Relaxed surfaces of GaIn4N5 (Cmc21)

Miller indices refer to the conventional cell with roughly a = 17.3 Å, b = 6.0 Å, c = 5.6 Å. A slab's termination, or an adsorbate's site, needn't be the most stable one. Unless it was free, the lattice is the bulk crystal's, which may come from another functional.

A (100) slab (4 Ga, 16 In and 20 N atoms), relaxed in r2SCAN+rVV10 with the first 16 atoms held:
40
Lattice="5.5694 0 0 0 5.9878 0 0 0 30.1683" pbc="T T F"
In 0.005 1.01 12.449
N 3.423 1.038 12.404
N 0.638 4.95 12.404
In 2.79 4.977 12.449
In 2.794 1.974 14.226
In 0.009 4.013 14.226
N 0.624 1.942 14.297
N 3.408 4.045 14.297
N 3.613 0.828 15.872
Ga 0.013 0.956 15.872
Ga 2.797 5.032 15.872
N 0.828 5.16 15.872
N 0.624 1.942 17.447
N 3.408 4.045 17.447
In 2.794 1.974 17.518
In 0.009 4.013 17.518
N 0.873 2.166 7.217
N 3.658 3.822 7.217
Ga 2.688 2.271 7.466
Ga 5.473 3.717 7.466
N 3.42 1.053 8.748
N 0.635 4.935 8.748
In 0.006 0.982 8.751
In 2.79 5.006 8.751
N 0.623 1.935 10.621
In 2.778 1.998 10.615
In 5.562 3.99 10.615
N 3.408 4.053 10.621
In 0.001 1.006 19.29
N 3.418 1.044 19.339
N 0.634 4.944 19.339
In 2.786 4.981 19.29
N 0.642 1.961 21.118
N 3.427 4.027 21.118
In 2.787 1.994 21.175
In 0.002 3.993 21.175
In 5.441 0.851 22.774
In 2.657 5.137 22.774
N 3.402 1.082 23.007
N 0.617 4.906 23.007

A (010) slab (8 Ga, 32 In and 40 N atoms), relaxed in r2SCAN+rVV10:
80
Lattice="5.5694 0 0 0 17.4032 0 0 0 24.66" pbc="T T F"
N 3.642 0 7.291
N 3.401 3.472 7.298
N 3.401 13.931 7.298
N 3.415 7.13 7.426
N 3.415 10.273 7.426
In 5.431 3.409 7.521
In 5.431 13.994 7.521
In 5.449 7.048 7.617
In 5.449 10.355 7.617
Ga 5.402 0 7.717
In 2.818 1.679 8.23
In 2.818 5.271 8.203
In 2.818 12.132 8.203
In 2.818 15.725 8.23
N 0.669 1.598 8.302
N 0.677 5.207 8.266
Ga 2.848 8.702 8.341
N 0.677 12.197 8.266
N 0.669 15.805 8.302
N 0.873 8.702 8.529
N 3.638 8.702 10.202
N 3.434 5.228 10.331
N 3.434 12.176 10.331
N 3.419 1.585 10.382
In 0.008 1.661 10.425
In 0.01 5.269 10.365
Ga 0.023 8.702 10.361
In 0.01 12.134 10.365
In 0.008 15.742 10.425
N 3.419 15.818 10.382
Ga 2.822 0 11.343
In 2.814 3.435 11.288
N 0.662 3.481 11.306
In 2.825 7.035 11.287
N 0.652 7.109 11.279
N 0.652 10.294 11.279
In 2.825 10.368 11.287
N 0.662 13.922 11.306
In 2.814 13.969 11.288
N 0.849 0 11.507
N 3.634 0 13.153
Ga 0.038 0 13.317
In 0.03 3.435 13.372
N 3.446 3.481 13.354
In 0.04 7.035 13.373
N 3.436 7.109 13.381
N 3.436 10.294 13.381
In 0.04 10.368 13.373
N 3.446 13.922 13.354
In 0.03 13.969 13.372
In 2.793 1.661 14.235
In 2.793 15.742 14.235
N 0.634 1.585 14.278
N 0.65 5.228 14.329
In 2.795 5.269 14.295
Ga 2.808 8.702 14.299
In 2.795 12.134 14.295
N 0.65 12.176 14.329
N 0.634 15.818 14.278
N 0.854 8.702 14.458
N 3.658 8.702 16.131
Ga 0.064 8.702 16.319
N 3.453 1.598 16.358
In 0.033 1.679 16.43
N 3.461 5.207 16.394
N 3.461 12.197 16.394
In 0.033 15.725 16.43
N 3.453 15.805 16.358
In 0.034 5.271 16.457
In 0.034 12.132 16.457
Ga 2.617 0 16.943
In 2.664 7.048 17.043
In 2.664 10.355 17.043
In 2.647 3.409 17.139
In 2.647 13.994 17.139
N 0.63 7.13 17.234
N 0.63 10.273 17.234
N 0.857 0 17.37
N 0.616 3.472 17.362
N 0.616 13.931 17.362

A (510) slab (8 Ga, 32 In and 40 N atoms), relaxed in r2SCAN+rVV10:
80
Lattice="5.5694 0 0 0 17.3149 0 0 0 24.7103" pbc="T T F"
N 0.608 3.487 7.228
N 0.61 7.061 7.184
N 0.615 17.31 7.259
In 2.637 3.516 7.472
In 2.638 7.082 7.458
N 0.628 13.802 7.504
N 0.882 10.647 7.568
In 2.634 17.312 7.593
In 2.667 13.828 7.655
Ga 2.679 10.544 7.792
In 0.026 5.283 8.154
In 0.042 8.831 8.171
N 3.462 8.877 8.237
In 0.033 1.752 8.274
N 3.453 5.3 8.267
N 3.665 12.076 8.325
Ga 0.069 12.184 8.318
N 3.46 1.787 8.355
In 0.034 15.62 8.37
N 3.45 15.599 8.544
N 0.646 5.187 10.269
N 0.647 8.691 10.301
N 0.64 12.25 10.251
N 0.635 1.651 10.429
In 2.799 1.711 10.448
In 2.79 5.194 10.368
In 2.788 8.728 10.354
In 2.798 12.242 10.389
Ga 2.801 15.689 10.44
N 0.847 15.806 10.449
Ga 0.039 0.029 11.326
In 0.03 6.933 11.324
N 3.446 6.971 11.34
In 0.033 10.478 11.283
In 0.035 14.012 11.306
N 3.434 14.068 11.301
N 3.634 17.231 11.296
In 0.034 3.478 11.389
N 3.451 10.477 11.37
N 3.429 3.476 11.5
N 0.644 0.093 13.211
In 2.819 0.091 13.321
N 0.666 10.407 13.34
Ga 2.824 3.541 13.384
N 0.849 3.653 13.414
N 0.649 6.816 13.409
In 2.819 6.872 13.405
In 2.818 10.406 13.428
N 0.662 13.913 13.37
In 2.814 13.951 13.386
In 0.014 1.858 14.262
N 3.419 1.918 14.282
N 3.632 5.078 14.261
Ga 0.016 5.195 14.271
In 0.014 8.642 14.321
In 0.006 15.69 14.342
In 0.003 12.156 14.357
N 3.432 12.193 14.409
N 3.431 15.697 14.442
N 3.424 8.634 14.459
N 0.666 5.285 16.167
In 2.819 5.265 16.341
N 0.676 1.782 16.355
In 2.818 1.818 16.436
Ga 2.854 8.7 16.393
N 0.881 8.809 16.386
N 0.668 15.584 16.443
N 0.678 12.007 16.473
In 2.826 12.054 16.539
In 2.811 15.601 16.556
Ga 5.463 10.341 16.919
In 5.419 3.572 17.117
In 5.451 7.056 17.055
N 3.667 10.237 17.142
In 5.421 0.053 17.239
N 3.413 7.082 17.206
In 5.423 13.802 17.252
N 3.393 0.082 17.482
N 3.4 3.574 17.451
N 3.395 13.823 17.526

A (110) slab (4 Ga, 16 In and 20 N atoms), relaxed in r2SCAN+rVV10 with the first 16 atoms held:
40
Lattice="5.5694 0 0 0 9.2023 0 0 0 24.9265" pbc="T T F"
N 3.423 3.339 10.611
In 0.005 3.372 10.571
N 0.624 5.423 10.851
In 2.794 5.366 10.904
In 0.009 9.142 11.761
N 3.408 9.086 11.814
In 2.79 1.934 12.094
N 0.638 1.967 12.054
In 0.009 6.029 12.832
N 3.408 6.107 12.839
Ga 2.797 7.917 13.26
N 0.828 7.959 13.381
In 0.005 2.591 14.005
N 3.423 2.642 14.017
N 0.638 4.612 14.31
In 2.79 4.663 14.322
N 3.418 4.183 7.166
In 5.464 4.279 7.371
N 0.887 6.046 7.78
Ga 2.699 5.737 7.886
N 3.416 0.677 8.276
In 5.462 0.704 8.477
N 0.66 2.67 8.579
In 2.817 2.666 8.561
N 3.644 6.593 9.315
Ga 0.038 6.63 9.4
N 0.648 8.433 9.81
In 2.808 8.535 9.772
N 3.626 8.489 14.956
Ga 0.025 8.5 15.105
N 0.635 1.12 15.469
In 2.793 1.209 15.505
In 0.026 5.329 16.34
N 3.443 5.276 16.337
In 2.657 7.232 16.377
N 0.607 7.358 16.521
In 5.459 2.021 17.265
N 3.412 1.787 17.469
In 2.672 3.73 17.597
N 0.628 3.892 17.804

A (310) slab (6 Ga, 24 In and 30 N atoms), relaxed in r2SCAN+rVV10 with the first 24 atoms held:
60
Lattice="5.5694 0 0 0 12.5056 0 0 0 26.7678" pbc="T T F"
N 0.624 2.053 11.336
In 0.005 9.162 11.265
N 3.423 9.213 11.252
In 2.794 2.027 11.41
In 0.005 0.098 12.015
N 3.423 0.087 12.066
Ga 2.797 5.368 12.355
N 0.828 5.46 12.444
In 0.009 3.491 12.828
N 3.408 3.564 12.8
N 0.624 8.546 13.241
In 2.794 8.618 13.212
N 3.613 6.649 13.596
Ga 0.013 6.741 13.685
N 0.638 12.022 13.974
In 2.79 12.011 14.025
In 0.009 10.083 14.631
N 3.408 10.056 14.704
N 0.638 2.897 14.788
In 2.79 2.947 14.775
In 0.005 0.957 15.431
N 3.423 1.008 15.419
N 0.624 6.354 15.503
In 2.794 6.328 15.576
N 0.621 10.239 7.167
In 2.657 10.112 7.459
N 3.419 8.213 7.834
In 5.466 8.463 7.968
N 0.869 1.151 8.351
Ga 2.67 0.988 8.53
In 0.03 11.751 8.561
N 3.441 11.766 8.608
N 0.623 4.258 9.071
In 2.672 4.271 9.206
N 3.653 2.379 9.391
Ga 0.063 2.474 9.447
N 0.648 7.704 9.803
In 2.795 7.707 9.81
In 0.022 5.754 10.422
N 3.426 5.766 10.521
N 0.62 11.103 10.604
In 2.769 11.136 10.641
In 5.563 4.404 16.18
N 3.409 4.392 16.257
Ga 2.829 9.697 16.551
N 0.864 9.765 16.605
In 0.015 7.817 17.035
N 3.423 7.886 16.964
N 0.667 0.334 17.448
In 2.825 0.383 17.471
Ga 5.455 11.106 17.512
N 3.648 10.962 17.7
N 0.653 3.852 18.22
In 2.805 3.832 18.307
In 5.424 1.931 18.602
N 3.39 1.881 18.846
In 2.697 7.144 18.84
N 0.649 7.351 19.006
In 5.45 5.473 19.404
N 3.409 5.375 19.664

A (530) slab (12 Ga, 48 In and 60 N atoms), relaxed in r2SCAN+rVV10:
120
Lattice="5.5694 0 0 0 30.0923 0 0 0 23.2925" pbc="T T F"
N 0.646 25.022 7.098
N 3.424 5.074 7.249
N 0.62 12.948 7.162
N 3.449 22.929 7.2
N 3.668 29.087 7.248
N 0.643 7.215 7.277
N 3.42 17.199 7.253
In 2.692 24.857 7.32
N 0.651 0.921 7.364
In 5.472 5.273 7.448
In 2.654 12.709 7.447
In 5.496 23.091 7.419
In 2.704 0.805 7.507
In 2.691 7.015 7.506
N 3.423 10.773 7.479
In 5.469 17.337 7.455
In 5.469 11.04 7.602
N 0.9 19.145 7.556
Ga 5.449 29.344 7.617
Ga 2.71 18.857 7.713
In 0.021 26.105 8.826
In 0.013 13.978 8.941
In 2.793 16.025 8.93
N 3.441 26.061 8.925
In 2.817 28.103 8.933
N 0.654 28.167 8.918
N 0.662 4.038 9.007
In 2.81 4.009 8.994
N 3.429 13.99 8.98
N 0.642 16.015 8.974
N 3.658 19.948 8.965
Ga 0.054 20.037 9.028
N 0.656 21.879 9.033
In 2.817 21.928 8.963
In 0.024 2.008 9.088
In 0.03 8.104 9.122
N 3.442 8.167 9.149
Ga 2.825 10.007 9.147
N 3.43 1.957 9.177
N 0.86 10.088 9.282
N 0.651 25.036 10.616
N 3.633 10.934 10.7
N 0.641 19.154 10.704
In 2.804 24.986 10.694
N 3.423 29.25 10.717
Ga 2.816 1.027 10.815
N 3.441 5.004 10.82
Ga 0.033 11.011 10.823
N 0.635 12.877 10.753
In 2.811 12.937 10.779
N 3.429 17.029 10.769
In 0.02 17.077 10.767
In 2.814 19.09 10.803
N 3.426 22.915 10.828
In 0.027 22.989 10.791
In 0.028 29.182 10.772
N 0.843 1.096 10.915
In 0.023 4.962 10.859
N 0.657 7.003 10.875
In 2.808 7.041 10.894
N 3.627 1.882 12.378
In 0.023 26.03 12.399
N 3.441 26.068 12.418
In 2.808 28.109 12.434
Ga 0.031 1.952 12.477
In 2.813 3.889 12.52
In 2.812 10.082 12.501
N 0.641 10.156 12.465
In 0.03 13.981 12.489
N 0.645 16.042 12.523
In 2.805 15.994 12.526
In 0.026 20.134 12.514
N 3.42 20.193 12.539
Ga 2.817 22.059 12.47
N 0.656 28.067 12.473
N 0.638 3.821 12.576
In 0.019 8.085 12.598
N 3.426 13.917 12.589
N 0.848 22.137 12.593
N 3.435 8.035 12.676
N 3.644 22.983 14.011
N 0.645 1.022 14.116
Ga 0.041 23.064 14.146
N 0.657 24.904 14.144
In 2.809 0.97 14.205
In 2.815 24.967 14.171
In 0.032 11.143 14.329
N 3.441 11.192 14.26
Ga 2.839 13.034 14.264
N 0.873 13.123 14.328
N 3.427 17.056 14.318
N 0.644 19.081 14.312
N 3.447 29.033 14.285
In 0.025 29.062 14.299
N 3.439 4.904 14.374
In 0.032 4.968 14.36
N 0.656 7.01 14.368
In 0.009 17.046 14.363
In 2.798 19.093 14.352
In 2.805 6.966 14.467
Ga 5.494 14.214 15.58
Ga 2.665 3.727 15.675
N 3.685 13.926 15.736
In 2.684 22.031 15.691
In 5.488 2.174 15.786
In 2.684 15.734 15.837
In 5.438 20.362 15.846
N 0.638 22.298 15.813
In 5.476 26.056 15.787
In 2.687 27.798 15.844
N 3.435 2.057 15.929
In 2.711 9.98 15.873
N 0.883 3.984 16.044
In 5.477 8.214 15.973
N 0.636 15.872 16.039
N 3.427 25.856 16.016
N 0.64 27.997 16.043
N 0.664 10.142 16.092
N 3.405 20.123 16.131
N 3.431 8.049 16.194

A (110) slab (8 Ga, 32 In and 40 N atoms), relaxed in r2SCAN+rVV10:
80
Lattice="5.5694 0 0 0 18.4045 0 0 0 25.9802" pbc="T T F"
N 3.436 2.563 7.044
In 5.473 2.682 7.304
N 0.641 4.622 7.366
In 2.686 4.421 7.547
N 3.662 8.551 8.203
N 3.658 17.709 8.227
N 0.674 1.168 8.638
In 2.827 1.191 8.554
Ga 5.445 8.737 8.609
Ga 5.419 17.87 8.627
N 0.644 10.427 8.667
In 2.698 10.287 8.787
In 0.017 5.339 9.273
N 3.439 5.28 9.358
N 3.407 14.431 9.35
In 5.444 14.577 9.554
In 2.812 7.289 9.692
N 0.653 7.354 9.683
In 2.826 16.438 9.669
N 0.676 16.548 9.711
N 3.425 1.84 10.617
In 0.024 1.939 10.623
In 0.019 11.145 10.574
N 3.429 11.068 10.657
N 0.652 3.965 10.836
In 2.805 3.885 10.883
In 2.811 13.118 10.871
N 0.669 13.155 10.88
In 0.025 7.98 11.692
N 3.423 8.053 11.66
In 0.017 17.183 11.74
N 3.422 17.232 11.678
Ga 2.831 0.65 12.054
Ga 2.813 9.868 12.092
N 0.852 0.714 12.206
N 0.842 9.923 12.2
In 0.031 4.554 12.81
N 3.445 4.605 12.801
N 3.44 13.786 12.833
In 0.016 13.736 12.856
N 0.655 6.566 13.147
In 2.801 6.616 13.124
N 0.661 15.748 13.179
In 2.816 15.799 13.17
N 3.637 1.234 13.775
N 3.627 10.43 13.78
Ga 0.046 1.298 13.926
Ga 0.028 10.485 13.888
In 2.802 3.169 14.24
N 0.637 3.121 14.302
N 0.638 12.3 14.32
In 2.809 12.373 14.288
In 0.026 7.235 15.109
N 3.453 7.198 15.1
N 3.437 16.388 15.144
In 0.021 16.467 15.097
N 0.644 9.285 15.323
In 2.808 0.009 15.358
N 0.64 0.108 15.363
In 2.804 9.207 15.406
N 3.46 3.805 16.27
In 0.042 3.915 16.311
N 3.438 12.998 16.297
In 0.028 13.064 16.288
In 2.66 5.776 16.426
N 0.622 5.922 16.63
N 0.654 15.072 16.622
In 2.802 15.014 16.708
In 5.483 10.065 17.193
N 3.459 0.781 17.343
N 3.429 9.925 17.314
In 0.043 0.757 17.426
Ga 2.634 2.482 17.353
Ga 2.66 11.615 17.371
N 0.873 2.644 17.754
N 0.877 11.802 17.777
In 5.471 15.932 18.433
N 3.426 15.73 18.615
In 2.688 17.671 18.676
N 0.651 17.79 18.937
